Relaxed structures from a DFT study of Be on In's site at the P core of the 90° Shockley partial in InP (F-43m)

They can include metastable forms and reference structures, such as a clean host or a free molecule. Learned potentials proposed many of the starting structures, and made any amorphous part.

The defect in the dipole's cell (BeIn287P288, net moment 1 μB), relaxed in r2SCAN:
576
Lattice="20.4103 -20.5032 0.021 22.9027 20.5032 -0.0398 0 0 16.707" pbc="T T T"
P 11.417 -10.679 0.022
P 21.14 -7.266 0.001
P 28.313 -7.263 0.001
In 8.949 -6.382 0.016
In 23.551 -6.4 -0.001
In 30.717 -6.429 0.027
P 30.83 -3.869 0.018
P 8.851 -3.822 0.016
In 3.953 -2.987 0.005
In 18.933 -2.991 -0.004
P 19.355 -0.454 -0.009
In 1.111 0.423 -0.002
In 8.179 0.418 0.045
P 36.868 2.884 0.015
P 22.067 2.993 -0.013
In 39.275 3.821 -0.021
In 17.375 3.904 -0.008
In 24.488 3.866 -0.016
P 17.437 6.445 0.003
P 24.596 6.42 -0.008
P 31.883 6.351 0.038
In 34.308 7.237 -0.006
In 19.827 7.295 -0.007
In 27.019 7.262 -0.001
P 12.652 9.798 -0.015
P 19.833 9.844 0.004
P 27.05 9.824 -0.007
In 15.045 10.647 0.033
In 22.23 10.699 -0.01
In 29.47 10.676 0.007
P 29.437 13.241 -0.015
P 22.174 13.253 -0.015
In 17.363 14.137 0.033
In 24.576 14.102 -0.021
In 19.517 17.467 0.02
P 3.548 -0.444 0.056
In 31.872 3.768 0.112
P 15.008 13.183 0.092
In 14.552 0.6 0.185
P 37.533 -3.837 0.254
In 33.255 -3.125 0.327
P 33.996 -0.66 0.927
In 12.032 0.602 1.485
P 36.068 -0.905 1.765
P 12.749 -3.73 1.935
In 12.671 -6.314 2.033
P 30.075 -0.502 1.997
In 25.394 0.444 1.989
In 40.847 0.427 2.044
P 11.424 3.045 2.016
In 6.755 3.903 2.034
In 9.07 7.3 2.03
In 23.204 17.504 2.049
P 22.853 20.054 2.045
P 17.626 -17.522 2.091
In 20.03 -16.656 2.095
P 19.912 -14.1 2.093
P 27.09 -14.054 2.069
In 15.029 -13.28 2.1
In 22.316 -13.243 2.09
P 15.037 -10.697 2.094
P 22.287 -10.686 2.087
P 29.466 -10.663 2.076
In 31.879 -9.865 2.087
In 10.214 -9.778 2.116
In 17.463 -9.833 2.095
In 24.687 -9.82 2.087
P 17.52 -7.263 2.099
P 24.726 -7.265 2.084
P 31.887 -7.328 2.091
P 10.23 -7.189 2.103
In 19.947 -6.409 2.092
In 27.129 -6.42 2.082
P 27.244 -3.862 2.072
P 5.215 -3.823 2.106
P 20.104 -3.847 2.096
Be 36.457 -3.139 2.093
In 22.533 -2.969 2.078
In 29.647 -3.045 2.085
In 7.638 -2.932 2.141
In 15.275 -2.944 2.06
P 15.88 -0.447 2.118
P 22.947 -0.427 2.056
In 4.778 0.432 2.13
In 18.265 0.435 2.1
P 4.396 2.978 2.072
P 18.501 2.987 2.081
P 25.707 2.992 2.06
In 35.545 3.709 2.088
In 28.165 3.819 2.071
In 20.897 3.863 2.08
In 13.786 3.953 2.052
P 35.507 6.308 2.071
P 20.999 6.418 2.084
P 28.241 6.388 2.081
P 13.841 6.481 2.082
In 30.678 7.229 2.132
In 16.246 7.274 2.092
In 23.402 7.283 2.082
P 16.244 9.813 2.113
P 23.431 9.84 2.081
P 30.704 9.813 2.096
In 18.628 10.688 2.092
In 25.842 10.695 2.081
P 18.57 13.231 2.092
P 25.806 13.257 2.071
In 20.954 14.091 2.076
In 28.221 14.118 2.076
P 20.824 16.64 2.06
In 34.264 -6.45 2.222
P 33.035 2.871 2.247
P 7.238 -0.388 2.254
P 34.446 -3.922 2.383
In 32.397 0.386 2.643
P 37.547 -3.794 3.941
P 12.319 -0.432 3.876
In 37.057 0.342 3.917
In 28.852 0.418 4.029
P 30.71 -4.063 4.138
In 39.936 -3.003 4.113
In 11.631 -2.906 4.093
P 26.458 -0.44 4.126
P 39.566 -0.442 4.062
P 36.842 2.912 4.138
P 14.923 2.98 4.122
P 7.883 3.105 4.144
In 39.27 3.808 4.127
In 10.269 3.955 4.115
P 10.26 6.49 4.12
In 17.361 14.169 4.14
P 24.428 16.646 4.141
P 21.23 -17.522 4.182
In 23.624 -16.658 4.182
P 16.271 -14.126 4.18
P 23.508 -14.105 4.179
In 18.689 -13.26 4.179
In 25.901 -13.245 4.172
P 11.42 -10.69 4.196
P 18.676 -10.696 4.178
P 25.86 -10.695 4.173
In 28.258 -9.863 4.166
In 13.834 -9.781 4.173
In 21.09 -9.836 4.176
P 21.144 -7.275 4.174
P 28.262 -7.323 4.17
P 13.862 -7.192 4.153
In 30.677 -6.584 4.176
In 16.313 -6.374 4.182
In 23.55 -6.404 4.17
In 9.026 -6.257 4.194
P 16.433 -3.807 4.19
P 23.698 -3.846 4.165
P 9.059 -3.646 4.198
In 3.927 -2.999 4.185
In 18.903 -2.971 4.177
In 26.109 -2.988 4.158
P 3.546 -0.452 4.176
P 19.35 -0.435 4.225
In 1.134 0.429 4.153
In 14.717 0.414 4.203
In 21.787 0.441 4.171
P 29.357 2.942 4.182
P 22.081 2.991 4.163
In 17.314 3.842 4.163
In 24.503 3.857 4.152
P 31.879 6.34 4.243
P 17.407 6.396 4.179
P 24.612 6.419 4.163
In 34.31 7.223 4.166
In 12.657 7.304 4.167
In 19.801 7.265 4.172
In 27.033 7.276 4.166
P 12.647 9.838 4.173
P 19.82 9.818 4.174
P 27.076 9.846 4.165
In 15.055 10.637 4.206
In 22.217 10.683 4.169
In 29.498 10.722 4.175
P 22.166 13.237 4.163
P 29.504 13.306 4.159
In 24.565 14.09 4.157
In 31.855 3.755 4.33
P 15.032 13.166 4.257
In 33.031 -3.149 4.391
In 8.349 0.592 4.372
P 32.284 -0.663 5.109
In 10.866 0.598 5.674
P 30.204 -0.64 5.934
P 36.143 -0.51 6.126
In 40.812 0.424 6.141
P 27.228 -3.895 6.249
In 29.635 -3.137 6.212
In 36.527 -3.072 6.162
In 25.364 0.458 6.24
P 11.432 3.046 6.179
In 20.889 3.85 6.249
In 28.131 3.849 6.243
In 13.823 3.874 6.222
P 13.835 6.424 6.238
In 9.066 7.285 6.221
In 18.619 10.695 6.246
P 18.558 13.249 6.22
P 25.797 13.241 6.243
In 20.948 14.104 6.24
In 28.211 14.096 6.241
P 20.783 16.658 6.188
In 23.178 17.515 6.21
P 22.849 20.07 6.194
P 17.598 -17.523 6.262
In 20.012 -16.666 6.266
P 19.902 -14.107 6.27
P 27.084 -14.064 6.273
In 22.309 -13.252 6.268
In 15.07 -13.237 6.267
P 15.053 -10.666 6.257
P 22.281 -10.693 6.267
P 29.453 -10.676 6.259
In 31.857 -9.868 6.286
In 10.216 -9.781 6.283
In 17.479 -9.822 6.263
In 24.68 -9.828 6.258
P 17.532 -7.26 6.256
P 24.716 -7.274 6.261
P 31.849 -7.333 6.295
P 10.23 -7.191 6.28
In 19.957 -6.407 6.26
In 27.121 -6.447 6.26
In 12.67 -6.315 6.265
P 5.196 -3.851 6.263
P 20.111 -3.849 6.254
P 12.739 -3.726 6.271
In 22.537 -2.976 6.255
In 7.61 -2.944 6.265
In 15.248 -2.924 6.301
P 7.016 -0.444 6.314
P 22.949 -0.435 6.258
In 4.635 0.43 6.29
In 18.124 0.435 6.305
P 4.385 2.984 6.256
P 18.482 2.979 6.254
P 25.687 3.003 6.252
In 35.645 3.814 6.264
In 6.755 3.892 6.26
P 20.995 6.409 6.257
P 28.231 6.41 6.263
P 35.559 6.383 6.252
In 16.232 7.261 6.268
In 23.401 7.271 6.251
In 30.665 7.255 6.306
P 16.239 9.805 6.292
P 23.428 9.829 6.255
P 30.699 9.831 6.271
In 25.84 10.681 6.253
In 34.243 -6.52 6.357
P 15.657 -0.384 6.417
P 33.22 2.924 6.428
P 34.203 -3.982 6.463
In 33.865 0.445 6.802
P 10.568 -0.45 8.048
In 29.15 0.424 8.179
In 37.366 0.387 8.161
In 25.893 -13.202 8.347
P 25.875 -10.654 8.349
In 28.279 -9.816 8.345
P 13.895 -7.238 8.33
P 37.671 -3.915 8.312
P 16.486 -3.847 8.347
P 23.711 -3.836 8.342
In 26.126 -2.964 8.329
In 11.269 -2.926 8.265
P 19.357 -0.453 8.346
P 39.756 -0.46 8.282
P 26.652 -0.433 8.254
In 1.111 0.423 8.35
In 21.766 0.446 8.329
P 36.879 2.924 8.345
P 7.933 2.984 8.325
P 22.068 2.995 8.343
P 29.395 2.969 8.308
P 14.993 3.11 8.336
In 39.29 3.843 8.324
In 10.29 3.904 8.279
In 17.376 3.907 8.345
In 24.489 3.866 8.339
P 10.255 6.446 8.302
P 24.595 6.421 8.347
In 34.311 7.233 8.345
In 12.657 7.258 8.326
In 19.824 7.305 8.342
P 12.649 9.795 8.338
P 27.048 9.824 8.349
P 19.824 9.857 8.342
In 22.226 10.702 8.34
P 29.436 13.24 8.34
P 22.167 13.258 8.331
In 17.39 14.045 8.335
In 24.572 14.105 8.329
P 24.43 16.662 8.303
In 19.623 17.482 8.311
P 21.219 -17.525 8.356
In 23.612 -16.659 8.361
P 16.28 -14.098 8.362
P 23.511 -14.1 8.357
In 18.699 -13.244 8.361
P 11.418 -10.682 8.376
P 18.677 -10.68 8.358
In 13.843 -9.812 8.353
In 21.091 -9.825 8.355
P 21.143 -7.263 8.354
P 28.309 -7.264 8.353
In 8.948 -6.383 8.371
In 16.336 -6.404 8.351
In 23.554 -6.398 8.35
In 30.712 -6.43 8.372
P 30.799 -3.866 8.357
P 8.848 -3.823 8.371
In 3.943 -2.989 8.355
In 18.935 -2.991 8.351
P 3.545 -0.445 8.41
In 8.178 0.415 8.396
P 31.885 6.35 8.392
P 17.437 6.447 8.355
In 27.019 7.262 8.353
In 15.043 10.638 8.382
In 29.469 10.675 8.362
P 15.006 13.181 8.436
In 14.551 0.6 8.54
In 31.875 3.768 8.463
In 33.208 -3.09 8.62
P 33.944 -0.618 9.248
In 12.035 0.602 9.831
P 36.014 -0.63 10.098
P 12.749 -3.729 10.288
In 25.397 0.442 10.339
P 17.624 -17.512 10.444
In 20.032 -16.654 10.448
P 19.913 -14.098 10.446
P 27.083 -14.062 10.422
In 22.317 -13.243 10.444
P 15.038 -10.694 10.448
P 22.287 -10.685 10.441
P 29.449 -10.678 10.43
In 31.861 -9.895 10.44
In 17.465 -9.831 10.449
In 24.686 -9.821 10.441
P 31.848 -7.36 10.445
P 24.725 -7.266 10.438
In 19.949 -6.408 10.445
In 27.127 -6.422 10.436
In 12.671 -6.314 10.386
P 27.238 -3.864 10.425
P 20.109 -3.846 10.448
In 22.539 -2.97 10.429
In 29.638 -3.044 10.441
In 15.276 -2.943 10.413
P 30.06 -0.502 10.356
P 22.949 -0.427 10.408
In 40.85 0.441 10.394
P 4.391 2.974 10.425
P 11.424 3.043 10.368
P 18.501 2.989 10.434
P 25.709 2.99 10.413
In 35.551 3.704 10.435
In 28.169 3.816 10.423
In 6.751 3.897 10.386
In 20.895 3.87 10.433
In 13.787 3.952 10.404
P 35.51 6.305 10.424
P 20.994 6.428 10.436
P 28.243 6.385 10.434
P 13.84 6.48 10.435
In 9.063 7.287 10.383
In 16.246 7.273 10.445
In 23.399 7.287 10.436
P 23.425 9.846 10.434
P 30.705 9.811 10.45
In 18.63 10.68 10.444
In 25.837 10.698 10.434
P 18.572 13.229 10.444
P 25.798 13.261 10.425
In 20.961 14.089 10.429
In 28.216 14.118 10.43
P 20.821 16.643 10.412
In 23.209 17.504 10.403
P 22.852 20.055 10.398
In 15.03 -13.277 10.453
In 10.216 -9.782 10.47
P 17.521 -7.261 10.453
P 10.23 -7.191 10.456
P 5.203 -3.823 10.46
In 36.522 -3.145 10.453
In 7.63 -2.933 10.494
P 15.882 -0.446 10.472
In 4.775 0.429 10.483
In 18.266 0.436 10.454
In 30.679 7.226 10.486
P 16.243 9.813 10.466
In 34.231 -6.537 10.573
P 7.236 -0.389 10.606
P 33.038 2.875 10.604
P 34.17 -4.001 10.752
In 32.369 0.401 11.006
P 12.314 -0.431 12.226
In 11.629 -2.905 12.444
P 39.572 -0.445 12.41
In 28.84 0.42 12.39
In 37.088 0.407 12.363
P 21.227 -17.523 12.537
In 23.622 -16.66 12.536
P 16.276 -14.113 12.535
P 23.506 -14.107 12.533
In 18.695 -13.254 12.533
In 25.898 -13.249 12.526
P 18.678 -10.692 12.532
P 25.855 -10.698 12.527
In 28.253 -9.868 12.523
In 13.834 -9.781 12.528
In 21.092 -9.834 12.53
P 21.144 -7.274 12.528
P 28.253 -7.328 12.526
P 13.862 -7.193 12.507
In 30.668 -6.59 12.54
In 16.313 -6.374 12.536
In 23.551 -6.404 12.525
In 9.025 -6.258 12.546
P 30.654 -4.068 12.517
P 16.434 -3.807 12.543
P 23.699 -3.847 12.52
P 9.057 -3.648 12.549
In 3.916 -3.001 12.543
In 18.905 -2.971 12.528
In 26.11 -2.989 12.516
P 3.544 -0.453 12.531
P 26.45 -0.441 12.481
In 1.133 0.428 12.509
In 21.789 0.442 12.522
P 29.36 2.941 12.536
P 14.923 2.98 12.475
P 22.081 2.993 12.514
P 36.849 2.955 12.51
P 7.883 3.103 12.497
In 17.314 3.843 12.516
In 39.286 3.826 12.488
In 24.504 3.857 12.504
In 10.269 3.952 12.467
P 17.406 6.398 12.533
P 24.611 6.42 12.515
P 10.257 6.487 12.473
In 34.314 7.216 12.523
In 12.655 7.298 12.522
In 19.798 7.273 12.528
In 27.033 7.277 12.517
P 12.642 9.832 12.527
P 19.812 9.829 12.539
P 27.074 9.847 12.516
In 22.212 10.686 12.526
In 29.497 10.722 12.527
P 22.159 13.242 12.523
P 29.502 13.306 12.511
In 17.392 14.06 12.549
In 24.561 14.094 12.514
P 24.41 16.649 12.509
In 19.623 17.512 12.501
P 11.422 -10.695 12.551
P 37.682 -3.892 12.592
P 19.351 -0.435 12.579
In 14.715 0.415 12.554
P 31.881 6.338 12.599
In 15.052 10.623 12.563
P 15.026 13.156 12.617
In 8.347 0.591 12.724
In 31.86 3.755 12.693
In 32.945 -3.125 12.838
P 32.271 -0.636 13.489
In 10.868 0.598 14.031
P 30.187 -0.636 14.301
P 36.145 -0.526 14.509
In 40.808 0.422 14.509
P 11.431 3.047 14.533
P 22.847 20.07 14.549
P 17.598 -17.526 14.62
In 20.013 -16.668 14.623
P 19.901 -14.109 14.625
P 27.084 -14.065 14.627
In 22.308 -13.253 14.623
In 15.07 -13.239 14.627
P 15.053 -10.668 14.612
P 22.279 -10.694 14.622
P 29.451 -10.678 14.614
In 31.857 -9.872 14.642
In 10.216 -9.782 14.635
In 17.478 -9.823 14.619
In 24.679 -9.829 14.614
P 17.531 -7.261 14.61
P 24.714 -7.275 14.617
P 10.23 -7.192 14.632
In 19.956 -6.408 14.614
In 27.119 -6.448 14.619
In 12.67 -6.315 14.618
P 5.197 -3.85 14.616
P 20.11 -3.85 14.608
P 27.214 -3.895 14.617
P 12.739 -3.726 14.623
In 29.618 -3.134 14.606
In 22.536 -2.977 14.609
In 7.611 -2.946 14.617
P 22.947 -0.435 14.611
In 4.637 0.431 14.643
In 25.361 0.458 14.597
P 4.385 2.984 14.609
P 18.481 2.979 14.607
P 25.687 3.003 14.604
In 20.889 3.849 14.6
In 28.131 3.85 14.596
In 6.756 3.891 14.613
In 13.823 3.874 14.575
P 13.835 6.423 14.594
P 20.994 6.409 14.61
P 28.23 6.411 14.614
P 35.558 6.379 14.614
In 9.066 7.283 14.576
In 16.231 7.26 14.623
In 23.401 7.27 14.603
P 23.428 9.829 14.608
P 30.699 9.832 14.623
In 18.62 10.69 14.633
In 25.839 10.68 14.605
P 25.797 13.241 14.596
In 20.949 14.105 14.609
In 28.211 14.096 14.594
P 20.778 16.66 14.624
In 23.175 17.514 14.6
P 31.847 -7.337 14.651
In 34.242 -6.527 14.726
In 36.532 -3.078 14.737
In 15.248 -2.925 14.653
P 7.019 -0.445 14.67
In 18.124 0.435 14.657
In 35.642 3.81 14.651
In 30.664 7.256 14.66
P 16.239 9.803 14.652
P 18.562 13.243 14.655
P 34.194 -3.99 14.833
P 15.656 -0.384 14.769
P 33.221 2.911 14.793
In 33.876 0.431 15.207
P 10.57 -0.45 16.406
In 29.143 0.43 16.542
In 11.272 -2.927 16.617
P 39.75 -0.466 16.638
P 26.647 -0.432 16.611
In 37.34 0.328 16.601
In 10.29 3.907 16.634
P 21.221 -17.525 16.711
In 23.614 -16.658 16.716
P 16.274 -14.115 16.718
P 23.513 -14.1 16.711
In 18.692 -13.252 16.716
In 25.895 -13.201 16.702
P 18.673 -10.687 16.712
P 25.878 -10.653 16.704
In 13.842 -9.812 16.707
In 21.088 -9.828 16.709
In 28.282 -9.815 16.701
P 13.894 -7.238 16.683
In 16.335 -6.405 16.704
P 16.484 -3.847 16.7
P 23.703 -3.837 16.7
In 26.115 -2.961 16.694
In 21.765 0.444 16.682
P 7.934 2.986 16.68
P 29.391 2.973 16.663
P 14.991 3.109 16.69
P 10.256 6.448 16.657
In 12.657 7.262 16.682
P 24.446 16.659 16.67
